Relaxed crystal structures

SrPbO2 (P21/m), relaxed in r2SCAN+rVV10:
{"group": "P2_1/m", "cell": {"a": 3.767, "b": 3.652, "c": 10.124, "beta": 91.86}, "sites": [["Sr", "2e", 0.2602, 0.25, 0.1272], ["Pb", "2e", 0.7761, 0.75, 0.3761], ["O", "2e", 0.7563, 0.75, 0.1252], ["O", "2e", 0.4091, 0.25, 0.362]]}
